Relaxed structures: AlLa on amorphous HfSiO4

The learned potential PET-MAD made the oxide and the electrode by melting and quenching. DFT then relaxed the atoms toward forces of 0.1 eV/Å.

A periodic stack of oxide and electrode (Al23Hf19La22O76Si19), relaxed in r2SCAN:
159
Lattice="10.5 0 0 0 10.5 0 0 0 26.4201" pbc="T T T"
O 6.177 0.947 0.147
Si 4.196 5.442 0.232
O 8.807 8.152 0.24
Hf 5.687 3.033 0.294
O 3.931 10.418 0.419
O 9.017 0.672 0.499
Si 1.653 6.813 0.529
O 5.324 6.369 0.878
O 6.017 8.868 0.898
Hf 2.013 10.447 0.976
O 1.635 8.332 1.111
Si 5.391 10.363 1.118
O 3.801 4.139 1.154
O 8.741 5.917 1.405
O 0.102 3.805 1.844
Si 5.545 7.601 1.876
O 1.879 6.061 1.982
Si 9.193 0.696 2.105
O 6.39 3.719 2.098
Hf 1.987 3.84 2.3
Hf 8.551 8.033 2.286
O 0.249 0.235 2.397
O 2.269 1.86 2.446
O 5.443 0.227 2.672
Hf 8.83 4.105 2.67
O 4.223 7.995 2.682
O 8.323 9.929 2.66
O 8.749 2.078 2.815
O 6.814 7.424 2.868
O 2.745 9.786 2.973
Hf 2.071 7.852 3.196
O 10.222 7.747 3.393
Si 5.831 4.128 3.617
O 4.96 5.536 3.593
Hf 1.579 0.69 3.996
O 2.071 4.088 4.207
O 9.811 4.952 4.152
Hf 4.589 9.781 4.191
O 4.983 2.981 4.362
O 7.242 4.431 4.372
O 2.818 6.73 4.642
O 1.144 9.184 4.788
Si 4.402 6.452 4.855
Si 10.281 8.324 4.969
O 3.304 0.622 5.074
O 0.732 2.051 5.18
O 4.998 7.976 5.167
O 5.71 0.188 5.634
Si 1.606 3.362 5.572
O 9.016 9.053 5.563
Si 10.035 5.39 5.661
O 0.027 6.943 5.826
Hf 4.611 1.963 6.091
La 7.995 0.665 6.224
O 4.811 5.555 6.157
O 0.664 4.445 6.407
O 2.883 3.07 6.511
Hf 6.687 4.736 6.644
O 8.714 5.262 6.589
O 6.417 2.753 6.736
La 5.207 8.638 7.649
La 8.893 7.581 7.958
La 3.134 5.201 8.214
La 9.644 4.043 8.753
Al 9.706 0.928 8.882
Al 7.553 10.032 8.986
Al 6.396 5.753 9.217
La 6.305 2.258 9.433
Al 2.358 8.511 9.586
La 2.344 1.375 9.804
Al 0.682 6.529 10.024
Al 6.912 8.06 10.502
Al 4.913 9.857 10.542
Al 1.272 4.152 11.15
Al 9.812 2.129 11.3
La 9.871 9.39 11.324
La 4.524 4.129 11.459
La 4.186 6.957 11.562
La 8.39 5.707 11.927
Al 2.67 9.727 12.159
Al 4.455 1.199 12.252
La 1.312 6.722 13.188
Al 10.29 3.644 13.414
La 7.227 2.237 13.499
La 5.974 8.794 13.635
La 2.962 3.548 14.035
La 0.059 0.43 14.121
Al 5.95 5.196 14.186
Al 9.063 7.99 14.359
Al 2.92 9.046 14.793
Al 4.33 0.854 14.973
Al 3.943 6.576 15.376
La 9.008 5.26 15.79
Al 0.595 3.008 15.933
Al 6.685 0.616 16.124
Al 0.686 8.076 16.085
Al 6.43 6.926 16.279
Al 1.683 5.529 16.497
Al 8.701 2.086 16.84
La 1.754 0.502 17.117
La 5.31 3.516 17.067
La 8.502 9.098 17.36
La 4.607 9.131 17.535
La 0.188 3.476 18.913
Si 3.579 1.696 18.997
O 4.402 3.135 19.439
O 1.972 1.878 19.598
O 3.516 8.547 19.774
O 4.333 0.863 20.395
O 1.752 6.338 20.432
Si 3.12 7.197 20.546
O 4.411 6.252 20.816
O 7.012 2.711 20.852
O 9.906 1.931 21.132
Hf 5.122 2.624 21.272
O 1.167 3.944 21.27
Hf 1.365 1.844 21.632
Hf 3.795 9.82 21.574
Si 1.131 5.465 21.703
O 1.932 10.461 21.74
O 6.761 5.961 22.049
O 2.877 7.942 22.022
O 7.935 10.35 21.97
Hf 8.206 1.805 22.092
O 10.148 5.955 22.079
O 5.646 8.999 22.06
Si 5.192 5.902 22.202
O 3.218 2.482 22.499
O 4.903 4.323 22.483
Si 7.11 9.184 22.714
O 5.826 1.48 22.905
O 2.156 5.677 23.018
O 8.098 7.949 23.017
Hf 8.442 5.996 23.063
O 8.336 3.723 23.331
Si 2.872 7.117 23.447
O 4.452 6.64 23.507
O 0.838 1.653 23.66
O 3.649 10.204 23.696
Hf 3.614 3.69 24.012
O 8.349 1.4 24.309
O 6.795 9.69 24.333
O 2.081 8.07 24.416
Hf 5.209 0.545 24.477
O 10.174 9.619 24.535
Hf 1.575 10.085 24.458
Si 8.493 2.972 24.776
O 1.938 3.707 25.014
Si 0.869 2.509 25.053
O 8.502 5.979 25.051
O 4.414 2.26 25.196
O 9.953 3.186 25.422
O 4.947 4.659 25.444
Hf 8.569 10.059 25.391
O 7.382 3.362 25.873
O 1.366 1.309 26.022
O 2.945 6.297 26.092
O 0.303 6.412 26.193
Si 9.196 6.53 26.364

A periodic stack of oxide and electrode (Al23Hf19La22O76Si19), relaxed in r2SCAN:
159
Lattice="10.5 0 0 0 10.5 0 0 0 26.5988" pbc="T T T"
O 9.068 3.3 0.031
O 3.694 9.508 0.086
Si 8.457 8.701 0.215
O 1.514 2.746 0.273
O 8.141 10.308 0.443
Hf 7.307 3.885 0.696
O 1.047 10.473 0.808
O 3.844 1.462 1.025
O 5.342 7.211 1.01
Hf 10.454 4.125 1.077
O 2.413 7.54 1.292
O 8.314 7.828 1.536
O 6.823 1.964 1.625
Si 7.3 0.397 1.698
Hf 1.818 1.442 1.82
O 5.382 4.201 1.883
Hf 4.439 8.759 1.903
O 8.587 4.805 1.971
O 5.92 10.094 1.966
O 0.38 5.98 2.277
O 0.168 2.597 2.481
Si 1.696 6.891 2.61
Hf 4.926 2.326 2.696
O 2.974 9.954 2.708
O 8.301 0.27 3
Hf 8.844 6.529 2.992
O 2.982 2.73 3.119
O 0.998 8.249 3.312
Hf 5.012 5.586 3.421
O 2.865 6.169 3.498
O 6.86 6.283 3.598
O 4.849 7.859 3.664
O 1.165 0.589 3.812
Si 1.847 9.58 3.821
O 8.408 8.302 4.187
Hf 9.966 1.88 4.281
O 5.668 3.666 4.26
O 4.642 1.241 4.395
Si 8.299 9.902 4.41
O 8.226 2.777 4.484
O 9.304 5.662 4.73
Hf 2.813 2.176 5.149
Hf 6.458 7.751 5.09
O 6.833 9.872 5.126
O 9.415 0.184 5.238
O 2.435 9.181 5.238
Si 6.875 3.181 5.274
O 0.777 2.733 5.499
O 4.948 6.116 5.471
Hf 3.297 7.419 5.682
O 3.107 3.85 6.07
Si 8.541 5.481 6.13
O 7.235 4.474 6.194
O 4.975 8.703 6.236
Hf 5.299 0.35 6.289
O 6.416 2.036 6.294
O 1.694 6.416 6.368
O 7.784 6.912 6.494
O 3.433 1.06 6.675
Hf 1.227 4.517 6.728
O 9.652 4.78 7.077
La 4.811 4.879 7.863
Al 4.505 8.439 8.135
La 8.998 2.864 8.665
La 1.597 7.342 8.735
La 8.029 8.027 8.704
La 2.792 0.919 8.976
Al 5.901 0.025 9.273
Al 1.577 4.155 9.456
Al 7.236 5.155 9.983
Al 6.021 2.691 10.114
Al 10.218 10.243 10.062
Al 9.818 5.239 10.763
Al 3.76 3.764 10.968
La 4.96 7.664 11.145
Al 10.317 7.806 11.236
Al 2.006 9.339 11.312
Al 7.504 9.829 11.309
La 1.161 1.952 11.94
Al 7.898 7.197 11.875
La 8.515 2.271 12.347
La 4.625 0.894 12.4
La 2.092 5.905 12.534
La 6.286 4.653 12.944
Al 9.828 9.787 12.925
Al 0.259 3.675 14.313
La 9.581 6.635 14.451
La 6.775 9.122 14.488
La 2.223 9.188 14.543
La 3.837 3.83 14.642
Al 4.524 6.923 14.728
Al 6.587 1.958 14.888
Al 1.782 1.699 15.369
Al 8.438 3.688 15.661
Al 4.308 0.824 15.765
Al 2.087 6.272 15.771
La 9.48 0.565 15.97
Al 6.67 5.69 15.987
Al 4.531 8.998 17.003
La 0.751 4.058 17.349
Al 1.898 8.131 17.696
La 4.247 5.874 18.016
La 7.752 7.851 18.022
La 6.159 1.366 18.169
La 2.288 0.717 18.358
O 2.661 4.328 19.171
O 0.211 4.853 19.658
O 8.543 3.536 20.202
O 8.383 6.21 20.165
La 3.985 8.73 20.303
O 8.127 9.044 20.255
Si 1.695 4.614 20.402
O 5.955 0.034 20.493
Si 9.305 4.929 20.476
O 6.152 2.645 20.591
Si 7.44 10.248 21.087
O 8.252 1.135 21.203
Si 7.643 2.654 21.21
O 2.023 5.965 21.218
Hf 4.622 1.472 21.29
O 1.53 3.356 21.423
Hf 7.385 7.485 21.416
O 9.795 4.92 22.002
O 5.659 6.986 22.327
O 2.371 8.249 22.285
O 7.242 9.454 22.522
O 3.651 2.707 22.749
O 7.701 3.221 22.719
Si 2.068 6.7 22.672
O 1.578 1.074 22.774
Si 1.966 2.626 22.808
O 8.74 7.179 22.823
O 5.721 1.196 23.168
Si 9.65 5.934 23.25
O 3.375 6.018 23.395
Hf 2.695 10.003 23.361
Si 4.979 6.179 23.548
O 0.7 6.395 23.537
O 5.798 4.715 23.586
O 4.548 9.296 23.913
Si 7.346 4.142 23.999
O 1.439 3.38 24.142
Hf 6.205 10.014 24.206
O 8.645 5.082 24.271
Hf 4.84 2.571 24.503
O 1.732 9.018 24.729
O 3.319 1.072 24.962
O 5.215 6.86 24.978
O 6.766 3.211 25.226
O 3.607 3.774 25.51
Si 1.981 3.78 25.646
O 5.607 0.805 25.78
O 7.126 8.32 25.821
O 1.127 5.027 26.237
O 9.898 8.437 26.186
Si 4.072 0.511 26.303
Si 6.177 6.96 26.259
O 7.044 5.638 26.402
Hf 1.334 8.771 26.556
